Relaxed surfaces of TaRu3C (Pm-3m)

Miller indices refer to the conventional cell with roughly a = 4.0 Å. A slab's termination, or an adsorbate's site, needn't be the most stable one. Unless it was free, the lattice is the bulk crystal's, which may come from another functional.

A (100) slab (4 C, 12 Ru and 4 Ta atoms), relaxed in r2SCAN+rVV10 with the first 10 atoms held:
20
Lattice="4.0161 0 0 0 4.0161 0 0 0 28.9564" pbc="T T F"
Ta 0 0 11.466
Ru 2.008 2.008 11.466
Ru 2.008 0 13.474
Ru 0 2.008 13.474
C 2.008 2.008 13.474
Ta 0 0 15.482
Ru 2.008 2.008 15.482
Ru 2.008 0 17.49
Ru 0 2.008 17.49
C 2.008 2.008 17.49
Ru 2.008 2.008 7.346
Ta 0 0 7.52
C 2.008 2.008 9.168
Ru 2.008 0 9.55
Ru 0 2.008 9.55
Ru 2.008 2.008 19.472
Ta 0 0 19.663
Ru 2.008 0 21.354
Ru 0 2.008 21.354
C 2.008 2.008 21.755

A (100) slab (8 C, 24 Ru and 8 Ta atoms), relaxed in r2SCAN+rVV10:
40
Lattice="4.0161 0 0 0 8.0322 0 0 0 30.9645" pbc="T T F"
Ru 2.008 6.711 7.236
Ta 0 0.039 7.772
C 2.008 5.88 8.993
C 2.008 2.017 9.124
Ru 0 1.934 9.587
Ru 2.008 3.97 9.638
Ru 0 6.064 9.566
Ru 2.008 7.985 9.617
Ta 0 3.987 11.384
Ta 0 7.996 11.397
Ru 2.008 1.922 11.496
Ru 2.008 5.969 11.499
C 2.008 1.979 13.441
C 2.008 5.995 13.423
Ru 0 1.983 13.526
Ru 2.008 3.984 13.542
Ru 0 5.978 13.525
Ru 2.008 7.998 13.534
Ru 2.008 1.977 15.482
Ta 0 3.979 15.475
Ru 2.008 5.993 15.483
Ta 0 7.995 15.49
Ru 0 1.962 17.44
Ru 2.008 3.982 17.431
Ru 0 6 17.438
Ru 2.008 8 17.423
C 2.008 1.978 17.541
C 2.008 5.995 17.523
Ru 2.008 1.953 19.466
Ru 2.008 5.938 19.469
Ta 0 3.98 19.568
Ta 0 8.003 19.58
Ru 2.008 3.969 21.347
Ru 2.008 7.987 21.326
Ru 0 2.048 21.398
Ru 0 5.95 21.378
C 2.008 6.033 21.84
C 2.008 1.864 21.972
Ta 0 4.055 23.192
Ru 2.008 2.695 23.729

A (111) slab (12 C, 36 Ru and 12 Ta atoms), relaxed in r2SCAN+rVV10:
60
Lattice="5.6796 0 0 0 9.8374 0 0 0 28.8122" pbc="T T F"
C 0 9.817 7.532
Ru 1.334 0.75 8.712
Ru 4.346 0.75 8.712
Ta 0 3.364 8.741
Ru 2.84 3.44 8.712
Ru 1.521 5.699 8.75
Ru 4.159 5.699 8.75
Ru 0 8.285 8.747
Ta 2.84 8.118 8.775
C 2.84 1.737 9.532
C 0 6.49 9.59
Ta 0 0.004 10.805
Ta 2.84 4.917 10.829
Ru 2.84 0.034 10.93
Ru 1.438 2.46 10.929
Ru 4.241 2.46 10.929
Ru 0 4.885 10.925
Ru 1.426 7.375 10.933
Ru 4.254 7.375 10.933
C 2.84 8.231 12.032
C 0 3.247 12.062
Ta 2.84 1.638 13.254
Ru 0 1.659 13.288
Ru 1.397 4.083 13.284
Ru 4.283 4.083 13.284
Ta 0 6.562 13.291
Ru 2.84 6.598 13.289
Ru 1.443 9.005 13.287
Ru 4.237 9.005 13.287
C 2.84 4.93 14.389
C 0 9.826 14.423
Ru 1.443 0.836 15.528
Ru 4.237 0.836 15.528
Ru 2.84 3.26 15.525
Ru 1.397 5.751 15.525
Ru 4.283 5.751 15.525
Ru 0 8.158 15.523
Ta 2.84 8.194 15.521
Ta 0 3.281 15.558
C 2.84 1.672 16.751
C 0 6.525 16.78
Ru 2.84 0.034 17.887
Ru 1.401 2.458 17.883
Ru 4.278 2.458 17.883
Ru 0 4.885 17.883
Ru 1.414 7.381 17.879
Ru 4.266 7.381 17.879
Ta 0 0.002 17.984
Ta 2.84 4.914 18.008
C 2.84 8.266 19.222
C 0 3.182 19.281
Ta 0 6.638 20.037
Ru 0 1.479 20.101
Ta 2.84 1.555 20.071
Ru 1.506 4.168 20.1
Ru 4.174 4.168 20.1
Ru 2.84 6.472 20.065
Ru 1.319 9.057 20.062
Ru 4.361 9.057 20.062
C 2.84 4.939 21.28

A (110) slab (12 C, 36 Ru and 12 Ta atoms), relaxed in r2SCAN+rVV10:
60
Lattice="5.6796 0 0 0 8.0322 0 0 0 31.9389" pbc="T T F"
Ru 1.23 6.024 7.638
Ru 4.45 6.024 7.638
C 2.84 2.008 8.639
C 2.84 6.024 8.616
Ta 0 4.151 8.932
Ta 0 7.897 8.932
Ru 2.84 0.065 9.026
Ru 2.84 3.951 9.026
Ru 1.385 6.024 10.287
Ru 4.294 6.024 10.287
Ru 1.502 2.008 10.367
Ru 4.178 2.008 10.367
Ta 2.84 0.037 11.613
C 0 2.008 11.627
Ta 2.84 3.979 11.613
Ru 0 0.015 11.746
Ru 0 4.001 11.746
C 0 6.024 11.703
Ru 1.406 6.024 13.147
Ru 4.273 6.024 13.147
Ru 1.403 2.008 13.153
Ru 4.276 2.008 13.153
C 2.84 2.008 14.527
Ta 0 4.021 14.541
C 2.84 6.024 14.535
Ta 0 8.027 14.541
Ru 2.84 0.001 14.609
Ru 2.84 4.016 14.609
Ru 1.412 2.008 15.962
Ru 4.267 2.008 15.962
Ru 1.427 6.024 15.977
Ru 4.252 6.024 15.977
Ru 0 -0.001 17.33
Ru 0 4.017 17.33
Ta 2.84 0.005 17.398
C 0 2.008 17.404
Ta 2.84 4.011 17.398
C 0 6.024 17.412
Ru 1.433 2.008 18.792
Ru 4.246 2.008 18.792
Ru 1.437 6.024 18.786
Ru 4.243 6.024 18.786
C 2.84 2.008 20.236
Ru 2.84 4.031 20.193
Ru 2.84 8.017 20.193
Ta 0 4.053 20.326
C 2.84 6.024 20.312
Ta 0 7.996 20.326
Ru 1.338 6.024 21.572
Ru 4.341 6.024 21.572
Ru 1.455 2.008 21.652
Ru 4.225 2.008 21.652
Ru 0 4.082 22.913
Ru 0 7.967 22.913
Ta 2.84 0.135 23.007
Ta 2.84 3.881 23.007
C 0 2.008 23.323
C 0 6.024 23.3
Ru 1.61 2.008 24.3
Ru 4.069 2.008 24.3

A (310) slab (18 C, 54 Ru and 18 Ta atoms), relaxed in r2SCAN+rVV10:
90
Lattice="8.0322 0 0 0 12.7001 0 0 0 26.3301" pbc="T T F"
Ru 6.024 6.039 7.466
Ru 2.008 0.685 7.701
C 2.008 11.374 7.856
C 6.024 11.389 8.012
Ta 0.024 4.838 8.329
Ta 3.992 4.838 8.329
Ru 4.053 11.449 8.294
Ru 7.995 11.449 8.294
Ru 2.008 3.122 8.673
Ru 6.024 3.337 8.737
C 6.024 7.514 8.748
Ru 2.008 9.594 8.87
Ru 6.024 9.567 8.906
C 2.008 7.599 9.063
Ta 0.038 1.183 9.296
Ta 3.978 1.183 9.296
Ru 4.03 7.581 9.459
Ru 8.018 7.581 9.459
Ru 2.008 12.145 10.016
Ru 6.024 12.064 10.036
Ru 2.008 5.76 10.06
Ru 6.024 5.805 10.11
C 2.008 3.778 10.473
Ta 0.001 10.122 10.517
Ta 4.015 10.122 10.517
C 6.024 3.834 10.564
Ru 0.014 3.851 10.741
Ru 4.002 3.851 10.741
Ru 2.008 1.922 11.311
Ru 6.024 1.935 11.27
Ru 2.008 8.239 11.261
Ru 6.024 8.251 11.295
Ta 4.022 6.416 11.834
Ta 8.026 6.416 11.834
C 6.024 0.018 11.919
Ru 4.021 0.051 11.883
Ru 8.027 0.051 11.883
C 2.008 12.677 11.898
Ru 2.008 4.406 12.548
Ru 6.024 4.442 12.545
Ru 2.008 10.804 12.567
Ru 6.024 10.813 12.564
Ta 0 2.54 13.165
Ta 4.016 2.54 13.165
Ru 0 8.89 13.165
C 2.008 8.881 13.179
Ru 4.016 8.89 13.165
C 6.024 8.899 13.151
Ru 2.008 0.638 13.785
Ru 6.024 0.674 13.782
Ru 2.008 6.967 13.766
Ru 6.024 6.976 13.763
Ru 0.005 5.029 14.447
Ru 4.011 5.029 14.447
C 2.008 5.063 14.411
C 6.024 5.103 14.432
Ta 0.006 11.364 14.496
Ta 4.01 11.364 14.496
Ru 6.024 3.158 15.019
Ru 2.008 9.529 15.035
Ru 2.008 3.145 15.06
Ru 6.024 9.541 15.069
Ru 4.03 1.229 15.589
Ru 8.018 1.229 15.589
C 2.008 1.246 15.766
Ta 4.018 7.658 15.813
Ta 8.031 7.658 15.813
C 6.024 1.302 15.857
Ru 2.008 11.975 16.22
Ru 6.024 5.635 16.314
Ru 2.008 5.716 16.294
Ru 6.024 12.02 16.27
Ru 0.014 10.199 16.871
Ru 4.002 10.199 16.871
Ta 4.054 3.897 17.034
Ta 7.994 3.897 17.034
C 6.024 10.181 17.267
Ru 2.008 8.213 17.424
Ru 6.024 8.187 17.46
Ru 2.008 1.743 17.593
C 2.008 10.266 17.582
Ru 6.024 1.958 17.657
Ta 4.04 0.242 18.001
Ta 8.008 0.242 18.001
Ru 0.037 6.331 18.036
Ru 3.979 6.331 18.036
C 2.008 6.392 18.318
C 6.024 6.406 18.474
Ru 6.024 4.395 18.629
Ru 2.008 11.741 18.865

A (211) slab (7 C, 21 Ru and 7 Ta atoms), relaxed in r2SCAN+rVV10 with the first 12 atoms held:
35
Lattice="5.6796 0 0 0 6.9561 0 0 0 26.377" pbc="T T F"
Ru 1.42 2.319 11.549
Ru 4.26 2.319 11.549
C 0 1.159 12.369
Ta 0 4.637 12.369
Ru 2.84 4.637 12.369
Ru 1.42 0 13.189
Ru 4.26 0 13.189
Ru 0 2.319 14.008
Ta 2.84 2.319 14.008
C 2.84 5.797 14.008
Ru 1.42 4.637 14.828
Ru 4.26 4.637 14.828
Ru 0 3.972 7.558
Ta 2.84 4.824 7.794
C 0 5.727 8.223
Ru 1.464 0.05 8.479
Ru 4.216 0.05 8.479
Ru 2.84 2.402 9.035
Ta 0 2.22 9.247
Ru 1.378 4.663 9.928
Ru 4.301 4.663 9.928
C 2.84 3.503 10.622
Ta 2.84 6.949 10.648
Ru 0 6.898 10.812
Ru 2.84 0.011 15.585
Ta 0 0.008 15.709
C 0 3.405 15.824
Ru 1.51 2.274 16.345
Ru 4.17 2.274 16.345
Ta 2.84 4.84 17.12
Ru 0 4.827 17.2
C 2.84 1.468 17.671
Ru 1.438 6.941 17.926
Ru 4.242 6.941 17.926
C 0 6.139 18.841

A (100) slab (16 C, 48 Ru and 16 Ta atoms), relaxed in r2SCAN+rVV10:
80
Lattice="5.6796 0 0 0 11.3593 0 0 0 30.9645" pbc="T T F"
Ru 2.84 0.53 7.311
Ru 0 2.31 7.311
Ta 2.84 2.852 7.789
Ta 0 11.347 7.789
C 0 2.995 9.129
C 2.84 5.756 9.07
C 0 8.444 9.07
C 2.84 11.204 9.129
Ru 1.42 1.42 9.518
Ru 4.26 1.42 9.518
Ru 1.46 4.277 9.61
Ru 4.22 4.277 9.61
Ru 1.42 7.1 9.63
Ru 4.26 7.1 9.63
Ru 1.38 9.922 9.61
Ru 4.3 9.922 9.61
Ta 2.84 2.907 11.411
Ta 0 5.764 11.388
Ta 2.84 8.435 11.388
Ta 0 11.292 11.411
Ru 2.84 0.056 11.463
Ru 0 2.784 11.463
Ru 2.84 5.684 11.528
Ru 0 8.515 11.528
C 0 2.841 13.402
C 2.84 11.358 13.402
Ru 1.42 1.42 13.529
Ru 4.26 1.42 13.529
Ru 1.431 4.244 13.517
Ru 4.249 4.244 13.517
C 2.84 5.68 13.469
Ru 1.42 7.1 13.542
Ru 4.26 7.1 13.542
C 0 8.519 13.469
Ru 1.409 9.955 13.517
Ru 4.271 9.955 13.517
Ta 0 0 15.459
Ru 0 2.843 15.466
Ta 2.84 2.84 15.459
Ta 0 5.679 15.505
Ru 2.84 5.677 15.498
Ru 0 8.522 15.498
Ta 2.84 8.52 15.505
Ru 2.84 11.356 15.466
Ru 1.42 1.42 17.422
Ru 4.26 1.42 17.422
Ru 1.409 4.275 17.448
Ru 4.271 4.275 17.448
Ru 1.42 7.1 17.436
Ru 4.26 7.1 17.436
Ru 1.431 9.924 17.448
Ru 4.249 9.924 17.448
C 2.84 0 17.495
C 0 2.839 17.495
C 2.84 5.678 17.563
C 0 8.521 17.563
Ru 2.84 0.005 19.436
Ru 0 2.835 19.436
Ru 2.84 5.736 19.502
Ru 0 8.463 19.502
Ta 0 0.084 19.576
Ta 2.84 2.756 19.576
Ta 0 5.613 19.554
Ta 2.84 8.587 19.554
Ru 1.42 1.42 21.334
Ru 4.26 1.42 21.334
Ru 1.38 4.242 21.354
Ru 4.3 4.242 21.354
Ru 1.42 7.1 21.447
Ru 4.26 7.1 21.447
Ru 1.46 9.957 21.354
Ru 4.22 9.957 21.354
C 2.84 5.524 21.835
C 0 8.675 21.835
C 2.84 0.076 21.894
C 0 2.764 21.894
Ta 0 5.668 23.175
Ta 2.84 8.532 23.175
Ru 2.84 6.209 23.653
Ru 0 7.99 23.653
